Relaxed structures: amorphous SiO2/HfO2 with an oxide layer of 75% Te and 25% Nb

Each slab has the added oxide between SiO2 below and HfO2 above. Learned potentials melted, quenched and relaxed it. DFT then relaxed only its middle, for up to 12 steps.

A slab (Hf24Nb2O113Si24Te6), relaxed in r2SCAN:
169
Lattice="10.5 0 0 0 10.5 0 0 0 30" pbc="T T F"
O 2.104 0.169 5.334
O 1.002 2.716 5.271
O 2.278 7.878 5.293
O 9.487 4.816 5.389
O 1.642 5.239 5.4
O 3.65 2.209 5.537
O 10.461 9.365 5.596
Si 0.465 4.179 5.814
Si 2.14 1.703 5.886
Si 1.547 9.244 5.875
O 7.857 9.764 5.942
O 6.905 5.936 6.037
O 4.192 6.049 5.979
Si 2.596 6.413 5.998
O 9.032 7.354 5.979
O 5.622 3.816 6.136
Si 8.516 5.862 6.25
O 6.033 1.217 6.308
Si 9.152 8.893 6.408
Si 4.952 2.414 6.484
Si 5.515 5.344 6.651
Si 6.982 0.121 7.011
O 0.287 3.91 7.404
O 2.01 1.713 7.522
O 1.738 9.137 7.479
O 2.138 6.531 7.553
O 8.753 5.523 7.814
O 6.092 9.52 7.84
O 8.085 0.843 7.994
O 4.447 2.524 8.035
O 9.304 9.105 8.043
O 5.449 5.414 8.287
O 3.814 0.083 8.402
Si 2.284 7.912 8.376
Si 9.769 4.477 8.504
Si 3.244 1.565 8.565
O 3.886 8.082 8.624
Si 4.805 9.402 8.811
Si 8.925 10.351 9.005
O 8.833 3.355 9.224
O 1.274 7.878 9.607
O 0.173 5.091 9.7
O 10.276 0.282 9.825
Si 5.432 5.317 9.903
O 2.886 1.978 10.058
O 7.873 10.095 10.214
O 6.642 4.35 10.369
O 5.209 9.507 10.358
Si 8.021 3.557 10.619
O 4.002 4.93 10.658
O 5.45 6.752 10.741
O 7.683 2.108 11.237
Si 1.235 7.715 11.197
Si 10.445 5.14 11.302
Si 0.128 0.068 11.423
Si 7.806 0.52 11.555
Si 2.786 1.566 11.61
O 9.004 4.439 11.604
Si 4.086 6.314 11.612
O 2.723 7.208 11.554
O 0.047 6.718 11.697
O 1.248 1.128 11.84
O 0.802 9.143 11.807
Si 5.073 9.884 11.919
O 3.88 0.476 11.996
O 1.173 4.51 12.121
O 9.254 0.275 12.276
O 6.502 0.06 12.383
O 3.005 2.778 12.643
O 4.692 8.707 12.914
O 4.331 6.124 13.191
Si 1.814 3.642 13.323
O 0.595 2.83 13.983
O 2.601 4.446 14.52
Hf 4.015 7.856 14.613
O 1.976 7.314 14.688
Te 4.502 4.56 14.843
Te 0.167 7.013 15.005
O 0.005 5.178 15.218
O 3.235 9.672 15.308
Te 5.389 0.144 15.644
O 5.577 8.766 15.63
O 4.575 6.197 15.714
Nb 0.066 3.131 15.828
Te 1.508 10.454 15.795
O 2.291 1.677 15.907
O 10.21 1.257 16.148
O 7.152 0.493 16.252
O 8.828 3.282 16.416
O 4.365 3.617 16.492
O 0.011 7.483 16.828
O 4.689 0.542 17.342
O 1.101 3.563 17.31
Hf 8.543 1.256 17.46
Te 8.188 5.499 17.483
Hf 3.035 2.645 17.637
O 1.592 10.117 17.611
O 2.501 6.865 17.888
O 9.373 10.155 18.2
O 7.303 4.142 18.371
O 7.259 6.819 18.401
O 9.834 5.459 18.498
Nb 0.959 7.097 18.579
O 9.811 2.089 18.963
O 2.77 4.126 19.002
O 7.14 1.627 19.076
O 4.479 2.155 19.136
O 6.876 9.212 19.122
O 1.817 1.791 19.18
O 4.356 8.977 19.161
Hf 0.436 0.227 19.323
Hf 5.514 0.227 19.285
Hf 0.52 3.841 19.515
O 5.017 5.484 19.526
Hf 5.627 7.398 19.508
Hf 5.798 3.645 19.644
O 1.218 8.664 19.733
O 1.202 5.879 20.074
Hf 3.196 5.248 20.68
Hf 3.032 9.116 20.738
Te 8.1 9.094 20.706
O 9.422 0.217 20.833
Hf 3.069 2.038 20.829
Hf 8.474 2.107 20.764
O 4.229 0.299 20.879
O 9.661 3.621 20.912
O 3.701 7.229 20.893
O 6.878 0.028 21.208
O 1.677 0.233 21.182
O 6.917 3.393 21.182
O 1.715 3.611 21.238
O 4.32 3.632 21.202
O 6.657 7.572 21.167
O 2.78 1.933 22.873
O 8.027 1.929 22.861
O 2.783 5.431 22.88
O 8.03 5.436 22.864
O 2.78 8.926 22.873
O 8.028 8.928 22.868
O 0.256 1.932 23.063
O 5.5 1.922 23.061
O 0.257 5.428 23.067
O 5.505 5.425 23.07
O 0.255 8.93 23.061
O 5.504 8.922 23.067
Hf 6.616 3.674 23.345
Hf 1.371 0.179 23.353
Hf 6.618 0.174 23.35
Hf 1.373 3.68 23.361
Hf 1.374 7.179 23.358
Hf 6.622 7.175 23.355
Hf 9.283 1.929 24.447
Hf 9.284 5.428 24.45
Hf 9.286 8.929 24.45
Hf 4.036 1.921 24.458
Hf 4.039 5.422 24.463
Hf 4.036 8.921 24.458
O 2.744 0.178 24.824
O 7.992 0.185 24.819
O 2.744 3.674 24.836
O 7.991 3.681 24.812
O 2.744 7.181 24.835
O 7.993 7.18 24.829
O 5.187 0.171 24.883
O 10.433 0.179 24.876
O 5.188 3.668 24.88
O 10.431 3.678 24.882
O 5.188 7.171 24.885
O 10.433 7.181 24.876

A slab (Hf24Nb2O113Si24Te6), relaxed in r2SCAN:
169
Lattice="10.5 0 0 0 10.5 0 0 0 30" pbc="T T F"
O 3.56 4.599 5.291
O 1.228 3.155 5.494
O 6.222 5.467 5.545
O 5.62 2.829 5.617
O 1.014 5.761 5.644
O 0.452 0.403 5.888
Si 5.069 4.354 5.937
Si 2.032 4.522 5.942
O 6.392 0.08 6.002
O 8.871 6.285 5.958
O 6.923 8.059 6.066
O 0.21 8.219 6.148
Si 7.275 6.494 6.3
Si 10.4 6.647 6.445
Si 0.953 1.858 6.455
Si 6.131 1.59 6.569
Si 10.399 9.663 6.821
Si 7.186 9.444 6.881
O 8.786 9.761 6.991
O 2.431 1.623 7.064
O 7.603 1.926 7.128
O 10.278 2.245 7.509
O 4.848 4.446 7.544
O 2.263 4.556 7.554
O 5.017 1.381 7.722
O 8.531 4.134 7.884
O 7.056 6.276 7.891
Si 8.781 2.547 8.016
O 0.083 6.417 8.055
Si 3.51 1.493 8.256
O 0.661 9.747 8.266
O 6.623 9.384 8.416
Si 3.548 4.322 8.513
Si 7.683 5.137 8.822
O 3.064 0.186 9.065
O 3.448 2.837 9.161
O 2.88 7.793 9.156
O 8.419 2.236 9.586
Si 10.236 6.552 9.607
O 3.568 5.357 9.698
O 8.861 5.755 9.831
Si 3.149 9.272 9.814
O 6.582 4.716 9.898
Si 0.378 9.457 9.851
O 10.013 8.103 10.013
Si 6.21 9.6 9.98
Si 2.644 6.557 10.22
O 6.389 0.677 10.254
O 4.671 9.213 10.345
O 1.096 6.087 10.374
O 10.018 0.141 10.475
O 1.778 9.369 10.7
Si 7.442 1.756 10.81
O 7.059 8.743 11.081
Si 6.542 4.498 11.509
O 6.561 2.887 11.572
O 3.276 6.924 11.648
Si 9.77 0.555 12.025
O 8.293 1.176 12.032
O 5.112 5.009 12.03
O 0.322 1.725 12.402
O 7.707 5.144 12.418
Si 4.387 6.321 12.673
Si 6.762 8.444 12.666
O 5.491 7.482 12.841
O 9.769 9.765 13.005
O 8.018 7.622 13.333
O 2.038 0.228 13.402
O 1.46 8.125 13.49
O 6.574 9.816 13.463
Te 4.109 2.665 13.63
Si 8.265 5.963 13.724
O 9.892 6.206 13.708
Si 1.144 1.527 13.8
O 3.705 5.842 14.006
Nb 10.173 8.114 13.951
O 2.249 2.714 14.111
O 4.562 0.827 14.157
Te 2.888 9.213 14.292
O 0.007 1.577 14.925
Te 6.161 0.261 15.128
O 4.8 3.376 15.129
O 7.689 5.561 15.126
O 2.847 7.595 15.731
O 10.343 8.402 15.701
O 2.121 9.888 15.832
Te 2.851 5.656 15.864
O 5.415 9.265 15.917
O 9.475 3.977 16.406
Nb 9.962 2.17 16.712
O 5.019 0.997 16.928
O 4.386 5.781 16.898
O 8.503 1.088 16.969
O 1.38 6.288 17.111
Te 8.607 5.529 17.188
Hf 1.515 8.39 17.212
O 1.161 1.694 17.288
Te 4.97 2.731 17.712
O 7.108 4.838 17.958
Hf 4.932 9.64 18.049
O 2.643 9.887 18.393
O 5.793 7.823 18.516
O 6.764 10.07 18.635
O 3.45 2.237 18.747
O 0.172 7.907 18.666
O 6.474 2.262 18.811
O 9.742 2.453 18.789
O 9.883 5.147 18.793
O 2.939 7.521 18.756
Hf 4.584 6.23 18.906
O 10.082 10.395 18.943
O 2.863 4.97 19.008
Hf 1.358 0.859 19.122
Hf 8.264 0.884 19.116
Hf 1.161 6.04 19.255
O 5.048 4.585 19.919
O 4.68 9.739 20.078
Hf 3.082 3.482 20.438
Hf 9.778 3.728 20.403
Hf 6.667 8.646 20.352
Hf 2.957 8.736 20.448
Hf 10.006 8.822 20.392
Hf 6.578 3.477 20.522
O 8.253 9.961 20.608
O 1.497 2.102 20.686
O 1.096 4.599 20.693
O 8.116 4.665 20.748
O 8.279 7.496 20.741
O 1.328 9.903 20.679
O 8.233 2.091 20.823
O 4.703 7.255 20.829
O 1.261 7.332 20.888
O 4.748 2.344 21.007
O 3.003 3.273 22.522
O 6.505 3.276 22.52
O 9.997 3.279 22.524
O 3.019 8.522 22.515
O 6.512 8.526 22.515
O 10.005 8.527 22.522
O 3.008 0.747 22.711
O 10.01 0.749 22.714
O 6.512 0.75 22.71
O 3.011 5.995 22.715
O 6.511 5.997 22.718
O 10.011 6.001 22.725
Hf 1.259 1.863 23.005
Hf 4.759 1.864 23
Hf 8.259 1.868 23.003
Hf 1.264 7.11 23.005
Hf 4.763 7.113 23.002
Hf 8.26 7.116 23.008
Hf 3.009 4.527 24.108
Hf 6.508 4.527 24.108
Hf 10.007 4.528 24.112
Hf 3.013 9.775 24.1
Hf 6.512 9.778 24.1
Hf 10.01 9.78 24.105
O 1.261 0.422 24.531
O 4.76 0.426 24.525
O 8.262 0.429 24.528
O 1.253 3.231 24.478
O 4.758 3.233 24.475
O 8.252 3.235 24.48
O 1.263 5.673 24.537
O 4.757 5.676 24.533
O 8.258 5.678 24.537
O 1.268 8.481 24.472
O 4.767 8.484 24.473
O 8.257 8.486 24.48

A slab (Hf24Nb2O113Si24Te6), relaxed in r2SCAN:
169
Lattice="10.5 0 0 0 10.5 0 0 0 30" pbc="T T F"
O 8.038 7.598 5.233
O 1.297 8.131 5.319
O 9.515 9.741 5.256
O 1.614 5.299 5.436
O 1.598 0.231 5.483
O 8.597 4.931 5.619
O 2.584 2.646 5.732
O 6.602 9.758 5.712
Si 0.568 9.525 5.816
Si 8.099 9.102 5.863
O 4.185 0.449 6.194
O 0.085 3.268 6.231
Si 1.607 3.85 6.24
Si 8.619 6.443 6.197
Si 1.216 6.733 6.159
Si 2.69 1.112 6.315
O 10.165 6.702 6.599
Si 9.147 3.828 6.694
O 7.977 2.748 6.86
Si 5.559 10.349 6.852
O 0.426 9.484 7.442
O 2.138 6.81 7.494
O 8.351 9.051 7.475
O 6.371 1.012 7.599
O 7.773 6.522 7.57
O 2.039 4.202 7.759
O 2.243 1.185 7.885
O 9.152 0.88 8.06
Si 7.746 1.691 8.056
O 5.19 9.317 8.084
O 9.245 4.48 8.202
Si 9.56 9.828 8.23
Si 2.451 5.575 8.507
O 6.657 4.666 8.829
Si 8.066 5.465 8.75
O 4.051 5.562 8.752
Si 2.43 0.6 9.382
O 3.08 9.624 9.422
Si 5.223 4.815 9.549
O 7.42 1.962 9.629
Si 4.666 9.299 9.59
O 4.737 3.304 9.676
O 9.513 9.421 9.782
O 1.649 5.633 9.899
O 8.529 6.129 10.145
O 1.056 0.675 10.225
O 5.652 10.382 10.259
O 3.404 1.391 10.379
O 4.77 7.944 10.433
Si 6.697 1.004 10.741
Si 4.381 2.474 10.986
O 5.265 5.49 11.023
Si 9.039 9.675 11.319
O 7.843 0.234 11.534
Si 1.537 5.923 11.489
Si 8.972 6.683 11.618
Si 4.561 6.851 11.614
O 5.762 1.958 11.673
O 0.112 6.669 11.739
O 8.559 8.234 11.834
Si 1.101 0.55 11.859
O 2.932 6.701 11.89
O 3.586 3.27 12.117
O 10.21 10.33 12.211
O 1.387 4.589 12.388
O 2.32 10.095 12.368
O 1.239 1.997 12.586
O 8.117 5.883 12.747
Si 2.167 3.288 12.922
O 5.447 7.212 12.912
Nb 6.61 5.98 13.987
Te 2.511 9.219 14.107
O 4.663 5.206 14.157
O 2.664 3.366 14.461
O 0.72 9.306 14.577
Te 4.659 3.409 14.71
O 6.854 4.289 14.815
O 3.059 0.317 14.962
O 7.157 7.016 15.368
Te 0.147 0.624 15.769
O 8.894 0.025 16.111
O 3.466 8.598 16.384
O 4.469 3.652 16.547
Te 8.034 3.875 16.858
O 5.075 0.697 17.01
O 9.241 5.7 16.979
O 1.239 10.144 16.962
Nb 3.337 10.279 16.977
O 1.261 4.887 17.098
O 0.039 1.948 17.287
O 6.912 2.302 17.322
Hf 7.714 7.033 17.386
Hf 7.314 0.211 17.456
O 6.746 5.228 17.496
Te 2.848 5.709 17.531
O 6.714 8.838 17.454
O 2.705 1.797 17.726
Hf 4.837 2.437 18.245
Si 1.217 1.994 18.415
O 8.815 3.848 18.653
Hf 10.336 5.325 18.71
O 3.689 4.407 18.793
O 8.904 10.347 18.818
O 1.784 6.563 18.928
O 9.342 7.295 18.863
O 3.674 9.939 18.87
O 4.323 7.131 19.176
O 6.418 0.257 19.311
O 1.129 3.401 19.271
O 6.825 7.098 19.305
Te 0.061 9.321 19.338
O 1.099 0.616 19.442
O 6.15 3.551 19.471
Hf 5.473 8.871 19.595
Hf 5.528 5.437 19.695
O 3.921 1.992 20.057
O 9.183 1.927 20.603
O 9.363 5.371 20.57
Hf 2.881 0.265 20.707
Hf 8.011 3.49 20.667
Hf 2.911 7.109 20.743
Hf 7.989 0.351 20.756
Hf 2.665 3.703 20.751
Hf 8.315 7.118 20.762
O 1.591 8.937 20.917
O 9.453 9.055 20.89
O 4.126 5.396 21.091
O 6.878 8.88 21.147
O 4.142 8.952 21.082
O 1.618 5.449 21.217
O 6.897 5.473 21.214
O 6.804 1.921 21.323
O 1.832 1.948 21.37
O 2.777 0.185 22.863
O 8.027 0.185 22.867
O 2.775 3.685 22.865
O 8.027 3.684 22.869
O 2.777 7.185 22.862
O 8.029 7.184 22.868
O 0.249 0.185 23.056
O 5.499 0.185 23.06
O 0.247 3.685 23.06
O 5.497 3.683 23.059
O 0.248 7.185 23.059
O 5.501 7.184 23.059
Hf 1.363 1.936 23.347
Hf 1.363 5.436 23.346
Hf 1.364 8.935 23.344
Hf 6.615 8.934 23.349
Hf 6.615 1.935 23.352
Hf 6.614 5.433 23.35
Hf 4.027 0.183 24.449
Hf 4.026 3.682 24.45
Hf 4.027 7.183 24.447
Hf 9.28 0.183 24.451
Hf 9.277 3.684 24.453
Hf 9.278 7.184 24.452
O 2.732 1.936 24.822
O 7.984 1.937 24.827
O 2.731 5.439 24.82
O 7.982 5.436 24.826
O 2.733 8.938 24.819
O 7.983 8.937 24.825
O 5.174 1.934 24.876
O 10.425 1.933 24.873
O 5.172 5.432 24.872
O 10.425 5.435 24.874
O 5.174 8.933 24.872
O 10.426 8.935 24.872

A slab (Hf24Nb2O113Si24Te6), relaxed in r2SCAN:
169
Lattice="10.5 0 0 0 10.5 0 0 0 30" pbc="T T F"
O 3.55 8.438 5.202
O 6.117 7.909 5.264
O 8.722 7.001 5.435
O 0.806 8.001 5.397
O 2.307 5.9 5.644
Si 2.321 7.546 5.825
O 5.354 0.035 5.862
O 6.654 5.325 5.905
Si 4.986 8.916 5.889
Si 7.18 6.887 5.995
O 6.625 2.439 6.266
Si 10.06 7.42 6.301
O 7.717 10.283 6.73
Si 6.469 0.862 6.787
O 0.992 3.598 6.838
Si 6.401 3.985 6.847
Si 1.484 5.181 6.892
O 0.138 6.085 7.062
O 4.889 4.062 7.417
O 2.421 7.739 7.439
O 9.618 8.591 7.353
O 7.299 7.582 7.48
O 4.834 8.659 7.495
Si 8.091 9.01 7.718
O 7.447 4.266 8.047
O 2.571 5.163 8.118
Si 1.266 2.675 8.172
O 0.709 1.144 8.285
Si 3.432 8.661 8.29
O 2.777 10.134 8.282
O 6.251 1.048 8.411
O 2.889 2.609 8.364
Si 3.678 4.028 8.484
O 7.636 9.367 9.205
Si 1.583 0.179 9.26
O 0.75 3.388 9.55
Si 7.116 0.358 9.616
Si 7.509 4.798 9.575
O 3.628 8.19 9.795
O 8.528 1.101 9.855
O 8.899 5.593 9.884
O 4.127 4.287 10.014
O 6.235 5.769 9.951
O 0.317 10.015 10.065
O 2.475 0.764 10.466
O 7.487 3.628 10.695
Si 9.685 0.471 10.817
O 6.182 0.19 10.886
Si 5.033 5.262 10.944
Si 0.7 3.166 11.161
Si 9.455 5.653 11.407
Si 3.69 7.991 11.384
O 10.331 1.824 11.464
O 4.189 6.481 11.592
O 0.152 4.601 11.69
O 9.791 7.231 11.672
O 9.001 10.027 11.921
Si 2.684 1.294 11.967
O 2.088 2.808 11.97
O 2.212 8.234 12.018
O 4.655 9.049 12.137
Si 5.337 0.025 12.23
O 5.645 4.506 12.234
O 4.256 1.23 12.274
Si 7.149 3.86 12.337
O 8.284 5.205 12.504
O 7.109 2.183 12.563
O 2.003 0.225 13.025
Te 9.012 8.343 13.029
Si 1.756 9.134 13.283
O 6.17 0.051 13.638
O 0.173 9.018 13.647
O 7.335 3.879 14.132
O 9.428 6.887 14.284
Te 6.883 1.722 14.385
O 5.128 2.46 14.638
O 2.482 8.576 14.636
Nb 8.544 5.264 14.846
O 10.38 4.641 14.912
O 0.431 2.293 14.978
O 7.29 6.378 15.671
Te 0.99 0.721 15.809
Te 1.634 7.239 15.85
O 3.101 1.095 15.951
Te 5.318 6.613 16.02
O 9.453 0.345 16.313
Te 4.281 2.489 16.392
O 3.249 6.554 16.408
Nb 10.443 3.634 16.543
O 8.638 4.155 16.544
O 5.743 1.576 17.082
O 1.033 4.95 17.223
O 5.452 8.023 17.219
O 1.252 8.511 17.158
O 0.926 1.859 17.324
O 5.461 5.27 17.308
O 8.164 8.819 17.69
Si 8.946 10.207 17.697
O 7.957 0.537 18.744
Hf 6.454 8.615 18.849
O 10.234 10.213 18.772
O 10.195 3.375 18.856
O 4.947 3.24 18.977
O 7.489 3.327 19.046
O 10.231 6.82 19.019
O 7.231 6.717 19.149
O 2.255 6.779 19.103
O 5.325 10.311 19.075
O 2.273 10.361 19.147
O 2.226 3.304 19.151
Hf 6.269 4.91 19.174
Hf 6.186 1.642 19.265
Hf 0.951 5.088 19.337
Hf 1.026 8.479 19.278
Hf 1.079 1.602 19.396
O 4.79 8.27 20.239
Hf 8.867 3.341 20.519
O 4.76 5.207 20.483
Hf 8.827 6.834 20.489
Hf 3.772 10.216 20.484
Hf 3.634 3.305 20.559
Hf 3.531 6.801 20.623
Hf 8.907 10.359 20.605
O 10.065 1.567 20.732
O 4.756 1.536 20.774
O 9.989 5.068 20.779
O 10.058 8.627 20.755
O 7.515 8.755 20.785
O 7.489 1.542 21.009
O 2.286 1.602 21.045
O 2.237 5.04 21.035
O 7.496 5.012 20.996
O 2.3 8.567 21.006
O 3.408 3.332 22.667
O 8.658 3.329 22.665
O 3.409 6.821 22.665
O 8.658 6.826 22.664
O 3.412 10.322 22.661
O 8.664 10.324 22.664
O 0.879 3.325 22.856
O 6.129 3.326 22.859
O 0.88 6.824 22.856
O 6.13 6.824 22.861
O 0.884 10.325 22.863
O 6.135 10.323 22.853
Hf 1.996 1.576 23.146
Hf 7.247 1.576 23.141
Hf 1.999 5.075 23.147
Hf 7.248 5.075 23.147
Hf 1.999 8.573 23.143
Hf 7.25 8.574 23.147
Hf 9.91 3.325 24.25
Hf 4.664 10.322 24.245
Hf 4.661 3.325 24.252
Hf 4.661 6.823 24.253
Hf 9.912 6.824 24.25
Hf 9.911 10.323 24.252
O 3.364 1.577 24.616
O 8.612 1.578 24.618
O 3.365 5.082 24.626
O 8.616 5.082 24.623
O 3.368 8.575 24.615
O 8.618 8.576 24.622
O 0.555 1.576 24.674
O 5.806 1.572 24.666
O 0.559 5.072 24.673
O 5.809 5.071 24.677
O 0.56 8.572 24.673
O 5.811 8.576 24.673

A slab (Hf24Nb2O113Si24Te6), relaxed in r2SCAN:
169
Lattice="10.5 0 0 0 10.5 0 0 0 30" pbc="T T F"
O 10.174 3.996 5.229
O 0.719 6.55 5.297
O 10.313 9.225 5.39
O 7.575 3.194 5.531
O 9.475 1.37 5.62
O 2.319 4.42 5.607
O 6.128 1.006 5.707
Si 9.132 2.937 5.937
O 4.923 3.544 5.882
Si 0.816 5 5.861
Si 0.765 8.012 6
O 4.152 6.164 6.15
O 2.261 8.677 6.061
Si 6.217 2.586 6.208
Si 10.264 0.127 6.274
O 5.412 8.695 6.284
Si 3.755 4.588 6.38
O 3.888 0.28 6.46
O 1.303 0.606 6.49
Si 5.433 10.312 6.601
Si 2.505 10.096 6.863
Si 4.936 7.294 7.026
O 9.269 3.171 7.541
O 0.504 5.069 7.459
O 6.242 6.45 7.473
O 0.287 7.834 7.545
O 9.679 10.195 7.737
O 6.409 2.52 7.833
O 3.454 4.271 7.944
O 8.171 8.088 7.894
O 6.099 10.469 8.084
Si 9.75 4.507 8.327
O 4.032 7.667 8.33
Si 9.619 8.668 8.295
O 8.523 5.543 8.453
Si 7.463 6.754 8.466
O 2.544 9.824 8.455
Si 6.594 1.3 8.894
Si 3.313 8.715 9.338
O 8.12 1.187 9.479
Si 3.209 4.135 9.518
O 10.236 4.166 9.813
O 2.115 2.915 9.859
O 6.84 7.055 9.916
O 9.815 8.414 9.864
O 5.68 1.522 10.201
O 4.676 4.119 10.238
O 2.49 5.401 10.26
O 2.206 8.075 10.326
O 4.425 9.406 10.286
Si 0.701 3.197 10.681
Si 8.777 1.157 10.979
O 10.235 1.919 11.038
Si 9.475 8.654 11.426
Si 6.823 7.057 11.529
O 8.905 10.148 11.522
Si 6.005 1.596 11.797
Si 5.099 4.423 11.803
Si 2.291 5.234 11.88
O 6.303 5.543 11.931
O 8.355 7.554 11.941
Si 1.92 8.134 11.92
Si 4.68 9.321 11.886
O 7.63 1.755 11.971
O 1.176 4.031 12.022
O 5.751 8.122 12.121
O 0.409 8.673 12.209
O 5.3 0.242 12.407
O 5.448 2.971 12.415
O 3.732 4.904 12.539
O 1.822 6.629 12.517
O 3.199 8.967 12.551
Te 9.001 4.293 14.009
O 7.309 4.105 14.641
O 9.324 6.081 14.793
O 9.993 3.032 14.96
O 5.315 1.741 15.188
Te 4.02 0.387 15.678
Te 10.316 7.346 15.814
O 5.224 9.487 15.821
O 8.041 9.191 16.006
O 4.66 5.749 16.058
O 1.297 6.132 16.076
Te 6.914 2.19 16.25
Nb 2.982 5.895 17.035
Te 0.025 2.563 17.058
Te 6.301 5.613 17.092
O 6.027 3.513 17.177
Nb 6.759 9.316 17.175
O 9.444 1.045 17.253
O 3.578 0.744 17.401
O 6.543 0.784 17.446
O 9.289 3.92 17.419
O 9.438 7.234 17.379
O 3.086 4.124 17.534
O 6.263 7.53 17.475
O 3.378 7.647 17.484
O 5.264 5.523 18.72
O 7.798 9.371 18.999
O 0.011 2.424 19.093
O 5.154 9.441 19.102
O 7.878 5.798 19.213
O 2.737 5.942 19.189
O 10.297 9.327 19.249
O 2.62 2.283 19.345
O 5.106 2.308 19.317
O 10.44 5.827 19.293
Hf 9.184 0.605 19.422
O 7.98 2.374 19.4
O 2.603 9.43 19.367
Hf 3.925 0.624 19.546
Hf 3.883 3.914 19.451
Hf 9.289 7.538 19.509
Hf 3.833 7.825 19.455
Hf 9.195 4.15 19.573
O 5.421 7.512 20.747
Hf 6.537 9.349 20.713
Hf 6.519 2.344 20.77
Hf 1.298 2.356 20.809
Hf 1.334 5.85 20.768
Hf 6.549 5.811 20.752
Hf 1.209 9.387 20.793
O 0.104 0.676 20.907
O 5.399 4.172 20.928
O 5.407 0.547 21.035
O 0.155 4.07 21.028
O 0.173 7.586 21.021
O 7.941 0.47 21.127
O 7.955 7.645 21.136
O 2.696 4.136 21.164
O 7.928 4.158 21.237
O 2.686 7.597 21.196
O 2.66 0.614 21.258
O 1.546 2.361 22.874
O 6.797 2.363 22.879
O 1.537 5.847 22.877
O 6.787 5.847 22.879
O 1.544 9.351 22.876
O 6.796 9.351 22.877
O 4.071 2.356 23.071
O 9.32 2.353 23.069
O 9.314 5.849 23.073
O 4.063 5.855 23.078
O 9.321 9.347 23.065
O 4.066 9.352 23.072
Hf 2.956 0.605 23.36
Hf 8.207 0.6 23.359
Hf 2.95 4.104 23.364
Hf 8.197 4.099 23.364
Hf 2.95 7.602 23.364
Hf 8.202 7.598 23.361
Hf 0.288 2.352 24.456
Hf 5.539 2.355 24.461
Hf 0.283 5.847 24.46
Hf 5.534 5.852 24.464
Hf 0.287 9.348 24.456
Hf 5.537 9.352 24.458
O 1.578 0.604 24.825
O 6.83 0.605 24.825
O 1.574 4.101 24.835
O 6.824 4.103 24.84
O 1.575 7.6 24.831
O 6.827 7.6 24.83
O 4.39 0.604 24.887
O 9.639 0.598 24.884
O 4.383 4.103 24.893
O 9.633 4.099 24.89
O 4.385 7.607 24.894
O 9.635 7.601 24.889
